Relaxed structures from a DFT study of these cases:
- the reaction N-H* + HfI4 → N-HfI3* + HI on AlN(0001), with NH2 on three in four of the top Al atoms and NH3 on the rest
- HfI4 adsorbed on AlN(0001), with NH2 on three in four of the top Al atoms and NH3 on the rest

They can include metastable forms and reference structures, such as a clean host or a free molecule. Learned potentials proposed many of the starting structures, and made any amorphous part.

A slab (Al48H36N60), relaxed in r2SCAN+rVV10 with the first 57 atoms held:
144
Lattice="10.7517 0 0 -5.3759 9.3113 0 0 0 30" pbc="T T F"
H 1.787 0.009 6
H -0.886 1.552 6
H 1.786 3.095 6
H 7.163 3.113 6
H 4.49 4.656 6
H 1.787 6.216 6
H 7.163 6.199 6
H -0.885 7.759 6
H 1.787 9.303 6
N 7.169 0.002 7.022
N 4.48 1.552 7.023
N 9.854 1.552 7.022
N 1.793 3.106 7.022
N 7.169 3.103 7.022
N -0.896 4.656 7.023
N 4.478 4.656 7.022
N -3.583 6.209 7.023
N 1.793 6.206 7.022
N -0.897 7.76 7.023
N 4.48 7.759 7.023
N -3.583 9.31 7.023
Al 3.621 0.063 7.587
Al 0.896 1.552 7.617
Al 6.199 1.552 7.587
Al 3.62 3.04 7.587
Al -1.755 3.167 7.587
Al 0.823 4.656 7.587
Al 6.272 4.656 7.617
Al -1.755 6.144 7.587
Al 3.62 6.271 7.587
Al 0.896 7.76 7.617
Al 6.199 7.759 7.587
Al 3.621 9.248 7.587
N 3.584 0 9.482
N 8.96 0 9.482
N 0.896 1.552 9.482
N 6.272 1.552 9.482
N -1.792 3.104 9.482
N 3.584 3.104 9.482
N 0.896 4.656 9.482
N 6.272 4.656 9.482
N -1.792 6.208 9.482
N 3.584 6.208 9.482
N -4.48 7.759 9.482
N 0.896 7.759 9.482
Al 1.792 0 10.07
Al 7.168 0 10.07
Al -0.896 1.552 10.07
Al 4.48 1.552 10.07
Al 1.792 3.104 10.07
Al 7.168 3.104 10.07
Al -0.896 4.656 10.07
Al 4.48 4.656 10.07
Al -3.584 6.208 10.07
Al 1.792 6.208 10.07
Al -0.896 7.759 10.07
Al 4.48 7.759 10.07
N 1.791 3.098 11.946
N 7.162 3.106 11.95
N 4.485 4.657 11.949
N 1.788 6.211 11.948
N 7.168 6.205 11.95
N -0.89 7.762 11.948
N 1.788 0.002 11.95
N -0.892 1.553 11.951
N 4.481 1.551 11.959
N -0.896 4.656 11.957
N 4.48 7.76 11.959
N 1.792 9.308 11.951
Al 8.958 0.007 12.567
Al 6.279 1.549 12.568
Al 0.896 1.553 12.582
Al 3.581 3.109 12.56
Al 8.953 3.1 12.561
Al 0.903 4.652 12.557
Al 6.274 4.657 12.583
Al -1.792 6.216 12.562
Al 3.578 6.203 12.559
Al -4.474 7.757 12.564
Al 0.896 7.761 12.581
Al -1.796 9.305 12.56
N 3.581 3.11 14.439
N 8.947 3.103 14.439
N 0.901 4.648 14.435
N -1.782 6.222 14.443
N 3.573 6.204 14.438
N -4.474 7.753 14.45
N -1.802 9.31 14.442
N 8.962 0.007 14.451
N 6.276 1.542 14.455
N 0.899 1.554 14.461
N 6.274 4.661 14.461
N 0.897 7.76 14.459
Al 4.478 1.556 14.959
Al -0.897 4.652 14.956
Al 4.48 7.757 14.973
Al 1.785 0.003 15.069
Al -0.894 1.558 15.083
Al 1.789 3.108 15.088
Al 7.156 3.103 15.096
Al 4.483 4.662 15.072
Al -3.57 6.199 15.081
Al 1.78 6.202 15.066
Al -0.889 7.778 15.083
Al 1.8 9.302 15.093
N 1.826 0.097 16.937
N -0.854 1.536 16.939
N 4.376 1.544 16.903
N 7.033 3.06 16.925
N 1.773 3.168 16.924
N -0.887 4.72 16.891
N 4.523 4.776 16.934
N -3.428 6.103 16.926
N 1.633 6.18 16.926
N 4.429 7.653 16.908
N -0.843 7.928 16.916
N 1.907 9.221 16.938
H 3.478 1.089 17.162
H -1.774 5.156 17.186
H -0.054 5.277 17.171
H 4.488 6.644 17.172
H 3.523 8.047 17.194
H 0.985 0.529 17.311
H 5.142 0.993 17.28
H -0.054 2.075 17.265
H 4.425 2.488 17.272
H -0.819 3.786 17.281
H 5.335 4.262 17.274
H 1.684 7.139 17.258
H 9.075 1.958 17.358
H 7.032 2.194 17.439
H 3.704 4.341 17.351
H 2.39 5.706 17.402
H -2.807 6.768 17.367
H 5.157 8.202 17.351
H -3.496 8.498 17.379
H 7.958 0.414 17.494
H 1.967 2.389 17.532
H 7.34 3.828 17.504
H 1.521 3.976 17.469
H 6.509 5.961 17.507
H -0.35 7.27 17.5
H -1.56 8.386 17.456
H 1.098 8.952 17.482

A slab (Al48H36N60), relaxed in r2SCAN+rVV10 with the first 57 atoms held:
144
Lattice="10.7517 0 0 -5.3759 9.3113 0 0 0 30" pbc="T T F"
H 1.787 0.009 6
H -0.886 1.552 6
H 1.786 3.095 6
H 7.163 3.113 6
H 4.49 4.656 6
H 1.787 6.216 6
H 7.163 6.199 6
H -0.885 7.759 6
H 1.787 9.303 6
N 7.169 0.002 7.022
N 4.48 1.552 7.023
N 9.854 1.552 7.022
N 1.793 3.106 7.022
N 7.169 3.103 7.022
N -0.896 4.656 7.023
N 4.478 4.656 7.022
N -3.583 6.209 7.023
N 1.793 6.206 7.022
N -0.897 7.76 7.023
N 4.48 7.759 7.023
N -3.583 9.31 7.023
Al 3.621 0.063 7.587
Al 0.896 1.552 7.617
Al 6.199 1.552 7.587
Al 3.62 3.041 7.587
Al -1.755 3.167 7.587
Al 0.823 4.656 7.587
Al 6.272 4.656 7.617
Al -1.755 6.144 7.587
Al 3.62 6.271 7.587
Al 0.896 7.76 7.617
Al 6.199 7.759 7.587
Al 3.621 9.248 7.587
N 3.584 0 9.482
N 8.96 0 9.482
N 0.896 1.552 9.482
N 6.272 1.552 9.482
N -1.792 3.104 9.482
N 3.584 3.104 9.482
N 0.896 4.656 9.482
N 6.272 4.656 9.482
N -1.792 6.207 9.482
N 3.584 6.207 9.482
N -4.48 7.759 9.482
N 0.896 7.759 9.482
Al 1.792 0 10.07
Al 7.168 0 10.07
Al -0.896 1.552 10.07
Al 4.48 1.552 10.07
Al 1.792 3.104 10.07
Al 7.168 3.104 10.07
Al -0.896 4.656 10.07
Al 4.48 4.656 10.07
Al -3.584 6.207 10.07
Al 1.792 6.207 10.07
Al -0.896 7.759 10.07
Al 4.48 7.759 10.07
N 1.791 0.006 11.948
N -0.891 1.55 11.948
N 7.166 3.108 11.95
N 4.485 4.652 11.95
N 1.787 9.308 11.947
N 4.479 1.552 11.959
N 1.789 3.102 11.951
N -0.895 4.656 11.959
N 1.791 6.212 11.951
N 7.165 6.206 11.95
N -0.892 7.757 11.951
N 4.48 7.759 11.957
Al 8.953 0.004 12.557
Al 0.896 1.553 12.582
Al 6.278 1.552 12.56
Al 3.579 3.109 12.567
Al 8.959 3.097 12.56
Al 0.903 4.657 12.566
Al 6.272 4.657 12.583
Al -1.797 6.211 12.565
Al 3.584 6.199 12.562
Al -4.473 7.764 12.562
Al 0.896 7.76 12.583
Al -1.795 9.305 12.561
N 8.951 0.001 14.435
N 6.279 1.552 14.44
N 8.962 3.093 14.439
N 0.902 4.66 14.449
N 3.59 6.195 14.44
N -4.473 7.775 14.443
N -1.79 9.303 14.443
N 0.895 1.553 14.459
N 3.574 3.102 14.454
N 6.276 4.66 14.46
N -1.801 6.209 14.451
N 0.896 7.763 14.461
Al 4.484 1.552 14.959
Al -0.898 4.655 14.973
Al 4.476 7.757 14.956
Al 1.803 0.015 15.083
Al 9.857 1.539 15.067
Al 1.78 3.107 15.091
Al 7.173 3.109 15.073
Al 4.486 4.644 15.095
Al 1.796 6.211 15.084
Al 7.153 6.215 15.082
Al -0.89 7.756 15.07
Al 1.796 9.309 15.087
N 1.908 0.121 16.917
N 9.904 1.401 16.929
N 4.523 1.458 16.903
N 1.659 3.138 16.936
N 7.25 3.203 16.935
N 4.517 4.512 16.924
N -0.944 4.555 16.908
N 1.745 6.234 16.939
N 6.999 6.284 16.927
N -0.833 7.841 16.938
N 4.528 7.795 16.892
N 1.864 9.306 16.922
H 4.576 0.453 17.163
H -0.157 3.951 17.179
H -1.85 4.121 17.184
H 5.353 7.251 17.187
H 4.583 8.794 17.176
H 3.664 1.848 17.28
H -0.031 1.904 17.263
H 5.316 1.973 17.273
H 6.393 3.645 17.27
H 1.825 7.197 17.26
H -0.03 7.339 17.309
H 3.686 7.379 17.276
H 9.126 1.845 17.401
H 1.822 2.28 17.449
H 7.286 2.28 17.359
H 3.762 4.085 17.438
H -0.8 5.456 17.352
H 2.504 5.72 17.373
H -3.478 7.147 17.377
H -1.64 7.415 17.377
H -2.705 9.04 17.446
H 1.093 0.194 17.507
H 8.057 0.235 17.459
H 1.778 3.952 17.519
H 5.019 5.171 17.499
H 7.277 5.499 17.5
H 1.088 9.121 17.538

A slab (Al48H35HfI3N60), relaxed in r2SCAN+rVV10 with the first 57 atoms held:
147
Lattice="10.7517 0 0 -5.3759 9.3113 0 0 0 30" pbc="T T F"
H 1.787 0.009 6
H -0.886 1.552 6
H 1.786 3.095 6
H 7.163 3.113 6
H 4.49 4.656 6
H 1.787 6.216 6
H 7.163 6.199 6
H -0.885 7.759 6
H 1.787 9.303 6
N 7.169 0.002 7.022
N 4.48 1.552 7.023
N 9.854 1.552 7.022
N 1.793 3.106 7.022
N 7.169 3.103 7.022
N -0.896 4.656 7.023
N 4.478 4.656 7.022
N -3.583 6.209 7.023
N 1.793 6.206 7.022
N -0.897 7.76 7.023
N 4.48 7.759 7.023
N -3.583 9.31 7.023
Al 3.621 0.063 7.587
Al 0.896 1.552 7.617
Al 6.199 1.552 7.587
Al 3.62 3.041 7.587
Al -1.755 3.167 7.587
Al 0.823 4.656 7.587
Al 6.272 4.656 7.617
Al -1.755 6.144 7.587
Al 3.62 6.271 7.587
Al 0.896 7.76 7.617
Al 6.199 7.759 7.587
Al 3.621 9.248 7.587
N 3.584 0 9.482
N 8.96 0 9.482
N 0.896 1.552 9.482
N 6.272 1.552 9.482
N -1.792 3.104 9.482
N 3.584 3.104 9.482
N 0.896 4.656 9.482
N 6.272 4.656 9.482
N -1.792 6.207 9.482
N 3.584 6.207 9.482
N -4.48 7.759 9.482
N 0.896 7.759 9.482
Al 1.792 0 10.07
Al 7.168 0 10.07
Al -0.896 1.552 10.07
Al 4.48 1.552 10.07
Al 1.792 3.104 10.07
Al 7.168 3.104 10.07
Al -0.896 4.656 10.07
Al 4.48 4.656 10.07
Al -3.584 6.207 10.07
Al 1.792 6.207 10.07
Al -0.896 7.759 10.07
Al 4.48 7.759 10.07
N 1.791 0.005 11.945
N -0.889 1.555 11.945
N 7.165 3.109 11.949
N 7.161 6.203 11.95
N -0.891 7.758 11.949
N 1.789 9.305 11.945
N 4.48 1.55 11.959
N 1.793 3.103 11.956
N -0.896 4.656 11.958
N 4.483 4.654 11.955
N 1.791 6.21 11.951
N 4.479 7.76 11.959
Al 8.955 0.011 12.557
Al 6.282 1.548 12.56
Al 0.897 1.551 12.578
Al 3.585 3.105 12.564
Al 8.956 3.098 12.561
Al 0.9 4.66 12.566
Al 6.272 4.655 12.586
Al -1.799 6.213 12.559
Al 3.58 6.203 12.566
Al -4.473 7.764 12.562
Al 0.898 7.757 12.587
Al -1.796 9.302 12.561
N 8.963 0.023 14.429
N 6.285 1.544 14.434
N 8.951 3.1 14.441
N -1.809 6.21 14.434
N -4.472 7.776 14.44
N -1.792 9.299 14.441
N 0.906 1.557 14.455
N 3.588 3.1 14.461
N 0.897 4.658 14.454
N 6.263 4.653 14.473
N 3.585 6.203 14.451
N 0.898 7.754 14.464
Al 4.49 1.536 14.963
Al -0.902 4.659 14.972
Al 4.477 7.776 14.951
Al 1.806 0.01 15.09
Al -0.885 1.568 15.075
Al 1.796 3.113 15.051
Al 7.16 3.1 15.079
Al 4.469 4.658 15.076
Al 1.791 6.207 15.123
Al 7.149 6.215 15.081
Al -0.893 7.747 15.071
Al 1.808 9.299 15.091
N 1.929 0.087 16.924
N 4.68 1.357 16.864
N -0.788 1.531 16.919
N 7.239 3.123 16.933
N 1.825 3.23 16.946
N -1.133 4.743 16.878
N 6.977 6.296 16.92
N -0.795 7.818 16.921
N 4.542 7.883 16.857
N 1.939 9.259 16.912
H 4.703 0.318 17.041
N 4.4 4.62 16.979
N 1.842 6.14 16.964
H 5.611 1.693 17.118
H -1.929 4.109 17.111
H -1.443 5.693 17.084
H 4.583 8.881 17.128
H 0.841 3.205 17.214
H 5.354 7.374 17.223
H 2.136 2.317 17.293
H 4.769 3.741 17.333
H 5.093 5.305 17.3
H 1.824 7.107 17.304
H -3.517 7.192 17.322
H -0.035 7.295 17.345
H 3.721 7.504 17.324
H 8.133 0.266 17.409
H 0.112 1.512 17.373
H 7.396 2.237 17.401
H -2.584 9.307 17.434
H 9.334 2.028 17.532
H 6.665 3.68 17.547
H -1.606 7.672 17.506
H 1.191 0.004 17.605
H 4.061 1.749 17.587
H -0.396 4.584 17.569
H 7.248 5.58 17.577
H 1.207 9.066 17.577
Hf 2.579 4.869 18.33
I 3.844 2.633 19.876
I 0.293 4.543 19.997
I 3.847 6.734 20.007
